Relaxed structures: Fm-3m HfN(100) on Pnma BiCuS2(001)

7 cells of HfN(100) on 3 of BiCuS2(001), with [01-3] along [1-10]; the film is strained by +3.2% and −2.0% in the plane and +0.0% along its normal. The learned potential PET-MAD placed the film on the substrate, for up to three pairs of terminations. DFT then relaxed up to 6 Å on each side of the interface, with the rest of the substrate held and the rest of the film rigid, and the same atoms of each slab alone.

The interface (24 Bi, 24 Cu, 42 Hf, 42 N and 48 S atoms), relaxed in r2SCAN+rVV10:
180
Lattice="3.8918 6.1787 0 -7.7835 6.1787 0 0 0 53.76" pbc="T T F"
S -4.865 5.334 6.514
S -0.973 5.334 6.514
S 2.918 5.334 6.514
Cu -0.971 1.258 7.209
Cu -4.863 7.437 7.209
Cu -0.971 7.437 7.209
S 0.976 2.244 7.689
S -2.916 8.422 7.689
S 0.976 8.423 7.689
Bi -2.92 4.765 8.212
Bi 0.972 4.765 8.212
Bi -2.92 10.944 8.212
Bi -0.976 1.469 10.19
Bi -4.868 7.648 10.19
Bi -0.976 7.648 10.19
S -4.865 3.982 10.666
S -0.973 3.983 10.666
S -4.865 10.161 10.666
Cu -2.919 4.657 11.727
Cu 0.973 4.658 11.727
Cu -2.919 10.836 11.727
S -6.811 6.933 11.842
S -2.919 6.933 11.842
S 0.973 6.933 11.842
S -2.919 3.844 13.859
S 0.973 3.844 13.859
S -2.919 10.022 13.859
Cu 0.973 1.568 13.974
Cu -2.919 7.747 13.974
Cu 0.973 7.747 13.974
S -0.973 0.854 15.025
S -4.865 7.033 15.025
S -0.973 7.033 15.025
Bi -4.865 4.52 15.557
Bi -0.973 4.52 15.557
Bi -4.865 10.699 15.557
Bi 0.973 1.659 17.337
Bi -2.919 7.837 17.337
Bi 0.973 7.837 17.337
S -2.919 5.324 17.869
S 0.973 5.324 17.869
S -2.919 11.503 17.869
Cu -4.865 4.611 18.92
Cu -0.973 4.611 18.92
Cu -4.865 10.789 18.92
S -0.973 2.335 19.034
S -4.865 8.514 19.034
S -0.973 8.514 19.034
S -4.865 5.424 21.051
S -0.973 5.424 21.051
S 2.919 5.424 21.051
Cu -0.973 1.521 21.166
Cu -4.865 7.7 21.166
Cu -0.973 7.7 21.166
S 0.973 2.235 22.217
S -2.919 8.414 22.217
S 0.973 8.414 22.217
Bi -2.919 4.748 22.749
Bi 0.973 4.748 22.749
Bi -2.919 10.927 22.749
Bi -0.973 1.431 24.529
Bi -4.865 7.609 24.529
Bi -0.973 7.609 24.529
S -4.865 3.944 25.061
S -0.973 3.944 25.061
S -4.865 10.122 25.061
Cu -2.919 4.657 26.112
Cu 0.973 4.658 26.112
Cu -2.919 10.836 26.112
S -6.811 6.933 26.227
S -2.919 6.933 26.227
S 0.973 6.933 26.227
S -2.919 3.844 28.243
S 0.973 3.844 28.243
S -2.919 10.022 28.243
Cu 0.973 1.568 28.358
Cu -2.919 7.747 28.358
Cu 0.973 7.747 28.358
S -4.87 6.926 29.218
S -0.975 0.799 29.257
S -0.973 6.968 29.274
Bi -4.844 4.461 29.977
Bi -0.911 4.482 29.99
Bi -4.81 10.684 30.051
Bi -6.852 7.017 31.38
Bi 0.954 7.026 31.447
Bi -2.993 7.13 31.399
Cu -4.48 9.007 33.075
Cu -0.818 3.127 33.292
S -1.004 6.98 33.339
S -0.975 0.842 33.367
S -2.75 10.293 33.358
S -2.815 4.12 33.546
S -4.897 6.84 33.483
S 1.265 3.81 33.553
Cu -0.832 9.177 33.8
Hf -3.877 5.536 35.57
Hf -5.607 8.203 35.64
Hf -2.244 2.9 35.763
Hf 0.552 4.638 35.79
Hf 3.304 6.424 35.845
Hf -2.822 9.958 35.771
Hf -1.124 7.262 35.863
N -0.033 2.422 36.043
N -6.154 5.983 36.011
N 1.083 6.852 35.99
N -3.336 7.728 35.986
N -0.61 9.5 36.009
N -4.97 10.416 36.044
N -1.651 5.121 36.053
N -3.911 5.531 38.037
N -5.576 8.188 38.039
N -2.25 2.885 38.054
N 0.548 4.656 38.077
N 3.317 6.416 38.088
N -1.133 7.303 38.104
N -2.797 9.948 38.109
Hf -0.011 2.452 38.198
Hf -1.702 5.082 38.199
Hf -6.114 5.995 38.172
Hf 1.093 6.863 38.201
Hf -3.373 7.718 38.173
Hf -0.581 9.532 38.183
Hf -5.013 10.369 38.195
Hf -2.24 2.894 40.389
Hf 0.54 4.647 40.393
Hf -3.91 5.541 40.396
Hf 3.317 6.428 40.385
Hf -1.128 7.299 40.387
Hf -5.576 8.179 40.394
Hf -2.797 9.951 40.397
N -0.015 2.448 40.487
N -1.685 5.098 40.486
N -6.135 5.972 40.476
N 1.093 6.86 40.484
N -3.35 7.748 40.473
N -0.575 9.509 40.468
N -5.018 10.394 40.478
Hf -0.017 2.448 42.683
N -2.24 2.89 42.683
N 0.539 4.655 42.683
Hf -1.685 5.096 42.683
N -3.908 5.538 42.683
Hf -6.132 5.979 42.683
N 3.319 6.42 42.683
Hf 1.095 6.862 42.683
N -1.129 7.303 42.683
Hf -3.353 7.744 42.683
N -5.576 8.186 42.683
Hf -0.573 9.51 42.683
N -2.796 9.951 42.683
Hf -5.02 10.392 42.683
Hf -2.239 2.889 44.928
Hf 0.541 4.655 44.928
Hf -3.907 5.537 44.928
Hf 3.321 6.42 44.928
Hf -1.127 7.303 44.928
Hf -5.575 8.185 44.928
Hf -2.795 9.95 44.928
N -0.014 2.448 44.953
N -1.682 5.096 44.953
N -6.13 5.979 44.953
N 1.098 6.861 44.953
N -3.35 7.744 44.953
N -0.57 9.509 44.953
N -5.018 10.392 44.953
Hf -0.013 2.448 47.084
Hf -1.681 5.096 47.084
Hf -6.129 5.979 47.084
Hf 1.099 6.862 47.084
Hf -3.349 7.744 47.084
Hf -0.569 9.509 47.084
Hf -5.017 10.392 47.084
N -2.236 2.891 47.274
N 0.543 4.656 47.274
N -3.904 5.539 47.274
N 3.323 6.421 47.274
N -1.125 7.304 47.274
N -5.572 8.187 47.274
N -2.792 9.952 47.274

The strained slab of Fm-3m HfN(100) alone (42 Hf and 42 N atoms), relaxed in r2SCAN+rVV10:
84
Lattice="3.8918 6.1787 0 -7.7835 6.1787 0 0 0 25.6" pbc="T T F"
N -0.02 2.456 7.132
N -1.687 5.104 7.131
N -6.135 5.987 7.132
N 1.092 6.869 7.132
N -3.355 7.752 7.132
N -0.576 9.517 7.132
N -5.023 10.4 7.132
Hf -2.243 2.897 7.293
Hf 0.536 4.662 7.293
Hf -3.911 5.545 7.293
Hf 3.316 6.428 7.293
Hf -1.131 7.311 7.293
Hf -5.579 8.193 7.293
Hf -2.799 9.959 7.293
N -2.243 2.897 9.385
N 0.537 4.663 9.385
N -3.911 5.546 9.385
N 3.317 6.428 9.385
N -1.131 7.311 9.385
N -5.579 8.194 9.385
N -2.799 9.959 9.385
Hf -0.019 2.456 9.482
Hf -1.687 5.104 9.482
Hf -6.135 5.987 9.482
Hf 1.093 6.87 9.482
Hf -3.355 7.752 9.482
Hf -0.575 9.518 9.482
Hf -5.023 10.4 9.482
Hf -2.243 2.898 11.634
Hf 0.537 4.663 11.634
Hf -3.91 5.546 11.634
Hf 3.317 6.429 11.634
Hf -1.131 7.311 11.634
Hf -5.578 8.194 11.634
Hf -2.799 9.96 11.634
N -0.019 2.457 11.736
N -1.687 5.105 11.736
N -6.134 5.988 11.736
N 1.093 6.87 11.736
N -3.354 7.753 11.736
N -0.575 9.518 11.736
N -5.022 10.401 11.736
Hf -0.019 2.457 13.921
N -2.243 2.898 13.921
N 0.537 4.664 13.921
Hf -1.687 5.105 13.921
N -3.91 5.546 13.921
Hf -6.134 5.988 13.921
N 3.317 6.429 13.921
Hf 1.093 6.87 13.921
N -1.131 7.312 13.921
Hf -3.354 7.753 13.921
N -5.578 8.194 13.921
Hf -0.575 9.518 13.921
N -2.799 9.96 13.921
Hf -5.022 10.401 13.921
N -0.016 2.457 16.191
Hf -2.241 2.898 16.166
Hf 0.539 4.663 16.166
N -1.684 5.105 16.191
Hf -3.909 5.546 16.166
N -6.132 5.987 16.191
Hf 3.319 6.429 16.166
N 1.096 6.87 16.191
Hf -1.129 7.311 16.166
N -3.352 7.753 16.191
Hf -5.577 8.194 16.166
N -0.572 9.518 16.191
Hf -2.797 9.959 16.166
N -5.02 10.401 16.191
Hf -0.015 2.457 18.322
Hf -1.683 5.105 18.322
Hf -6.131 5.988 18.322
Hf 1.097 6.87 18.322
Hf -3.351 7.753 18.322
Hf -0.571 9.518 18.322
Hf -5.019 10.401 18.322
N -2.238 2.899 18.512
N 0.541 4.665 18.512
N -3.906 5.547 18.512
N 3.321 6.43 18.512
N -1.127 7.313 18.512
N -5.574 8.195 18.512
N -2.794 9.961 18.512
